Relaxed structures: Hf3Si2 on BAs(001)

The contact is strained to fit the semiconductor's face, in one or more orientations, and the learned potential PET-MAD chose the terminations. DFT then relaxed each cell, with the semiconductor's middle held.

A periodic cell with two interfaces (As38B35Hf22Si12), relaxed in r2SCAN:
107
Lattice="6.769 0 0 0 6.769 0 -2.4538 1.003 35.3867" pbc="T T T"
As 0 1.692 0.598
As 3.385 1.692 0.598
As 0 5.077 0.598
As 3.385 5.077 0.598
B 1.692 1.692 1.795
B 5.077 1.692 1.795
B 1.692 5.077 1.795
B 5.077 5.077 1.795
As 1.692 3.385 2.991
As 5.077 3.385 2.991
As 1.692 6.769 2.991
As 5.077 6.769 2.991
B 3.387 6.77 4.147
B 0.002 3.379 4.2
B 3.391 3.387 4.183
B -0.012 6.769 4.229
As 3.394 1.668 5.347
As 3.377 5.106 5.348
As -0.005 1.718 5.447
As -0.014 5.045 5.42
B 1.752 1.679 6.575
B 5.022 1.757 6.632
B 1.707 5.021 6.567
B 5.036 5.072 6.596
As 1.983 3.346 7.774
As 4.568 3.452 7.821
As 1.789 6.706 7.754
As 5.144 6.806 7.773
B 3.515 6.586 8.996
B 0.143 6.844 8.969
As -0.125 4.95 9.93
As 3.257 1.631 10.064
Hf 0.986 2.707 10.647
Hf 4.372 3.904 10.634
Hf 5.397 0.373 10.82
Hf 1.993 6.207 10.834
Si 5.721 2.479 12.561
Si 2.339 4.11 12.568
Si 0.637 0.769 12.693
Hf -0.188 4.989 12.735
Si 4.027 5.817 12.693
Hf 3.196 1.6 12.782
Hf 5.4 0.443 14.519
Hf 0.96 2.777 14.494
Hf 4.359 3.808 14.496
Hf 2.01 6.142 14.513
Si 0.645 0.758 16.387
Hf 3.187 1.598 16.399
Si -1.033 2.445 16.382
Si 2.348 4.134 16.38
Hf -0.203 4.985 16.363
Si 4.026 5.823 16.388
Hf 0.96 2.766 18.25
Hf 4.364 3.812 18.249
Hf 2.001 6.143 18.256
Hf 5.411 7.205 18.271
Hf 3.194 1.608 20.035
Hf -0.19 4.975 20.009
Si -1.053 2.469 20.145
Si 2.352 4.103 20.114
Si 4.011 5.814 20.098
Si 0.655 0.776 20.161
Hf 2.06 6.154 21.949
Hf -1.464 7.23 21.885
Hf 1.075 2.784 22.062
Hf 4.335 3.833 22.076
As -0.244 5.133 22.765
As 2.543 1.075 23.92
As 2.564 4.38 24.016
As -0.701 1.702 24.118
B -0.732 3.904 24.418
B 4.271 1.11 25.134
B 4.45 4.293 25.121
B 0.934 1.083 25.279
B 0.773 4.288 25.268
As 4.338 6.084 26.262
As 4.277 2.714 26.446
As 0.886 6.071 26.361
As 0.969 2.694 26.538
B 2.631 6.082 27.516
B -0.781 2.686 27.639
B -0.79 6.093 27.566
B 2.643 2.702 27.685
As -0.779 0.99 28.805
As 2.636 0.977 28.798
As -0.781 4.404 28.792
As 2.634 4.422 28.8
B 0.93 0.988 29.989
B 4.312 0.986 30.011
B 0.925 4.406 29.986
B 4.313 4.405 30.008
As 0.932 2.697 31.181
As 4.312 2.696 31.193
As 0.928 6.081 31.199
As 4.317 6.08 31.211
B -0.762 2.695 32.395
B 2.623 2.695 32.395
B -0.762 6.08 32.395
B 2.623 6.08 32.395
As -0.762 1.003 33.592
As 2.623 1.003 33.592
As -0.762 4.388 33.592
As 2.623 4.388 33.592
B 0.931 1.003 34.788
B 4.315 1.003 34.788
B 0.931 4.388 34.788
B 4.315 4.388 34.788
